Relaxed crystal structures

CuAg8 (I4/mmm), relaxed in r2SCAN:
{"group": "I4/mmm", "cell": {"a": 2.901, "c": 35.627}, "sites": [["Cu", "2a", 0, 0, 0], ["Ag", "4e", 0, 0, 0.1059], ["Ag", "4e", 0, 0, 0.2212], ["Ag", "4e", 0, 0, 0.3365], ["Ag", "4e", 0, 0, 0.4519]]}

Zr2CuSb3 (P-4m2), relaxed in r2SCAN:
{"group": "P-4m2", "cell": {"a": 3.967, "c": 9.39}, "sites": [["Zr", "2g", 0, 0.5, 0.2324], ["Cu", "1d", 0, 0, 0.5], ["Sb", "1b", 0.5, 0.5, 0], ["Sb", "2g", 0, 0.5, 0.6673]]}

Nb5CuSn3 (P63/mcm), relaxed in r2SCAN:
{"group": "P6_3/mcm", "cell": {"a": 8.265, "c": 5.58}, "sites": [["Nb", "4d", "1/3", "2/3", 0], ["Nb", "6g", 0.2656, 0, 0.25], ["Cu", "2b", 0, 0, 0], ["Sn", "6g", 0.6137, 0, 0.25]]}

CoNiCuGe2 (Pmma), relaxed in r2SCAN:
{"group": "Pmma", "cell": {"a": 5.001, "b": 3.825, "c": 6.65}, "sites": [["Co", "2a", 0, 0, 0], ["Ni", "2e", 0.25, 0, 0.3355], ["Cu", "2d", 0, 0.5, 0.5], ["Ge", "2e", 0.25, 0, 0.6927], ["Ge", "2f", 0.25, 0.5, 0.1163]]}

CoNiCuGe2 (P3m1), relaxed in r2SCAN:
{"group": "P3m1", "cell": {"a": 3.856, "c": 5.068}, "sites": [["Co", "1a", 0, 0, 0], ["Ni", "1a", 0, 0, 0.5137], ["Ge", "1b", "1/3", "2/3", 0.1595], ["Ge", "1c", "2/3", "1/3", 0.754], ["Cu", "1c", "2/3", "1/3", 0.2837]]}

NaSrCu (Cmcm), relaxed in r2SCAN:
{"group": "Cmcm", "cell": {"a": 4.276, "b": 20.957, "c": 4.309}, "sites": [["Na", "4c", 0, 0.2037, 0.25], ["Sr", "4c", 0, 0.4177, 0.25], ["Cu", "4c", 0, 0.0268, 0.25]]}

NaSrCu (P-3m1), relaxed in r2SCAN:
{"group": "P-3m1", "cell": {"a": 4.254, "c": 13.561}, "sites": [["Cu", "2d", "1/3", "2/3", 0.0003], ["Sr", "2c", 0, 0, 0.1475], ["Na", "2d", "1/3", "2/3", 0.3935]]}
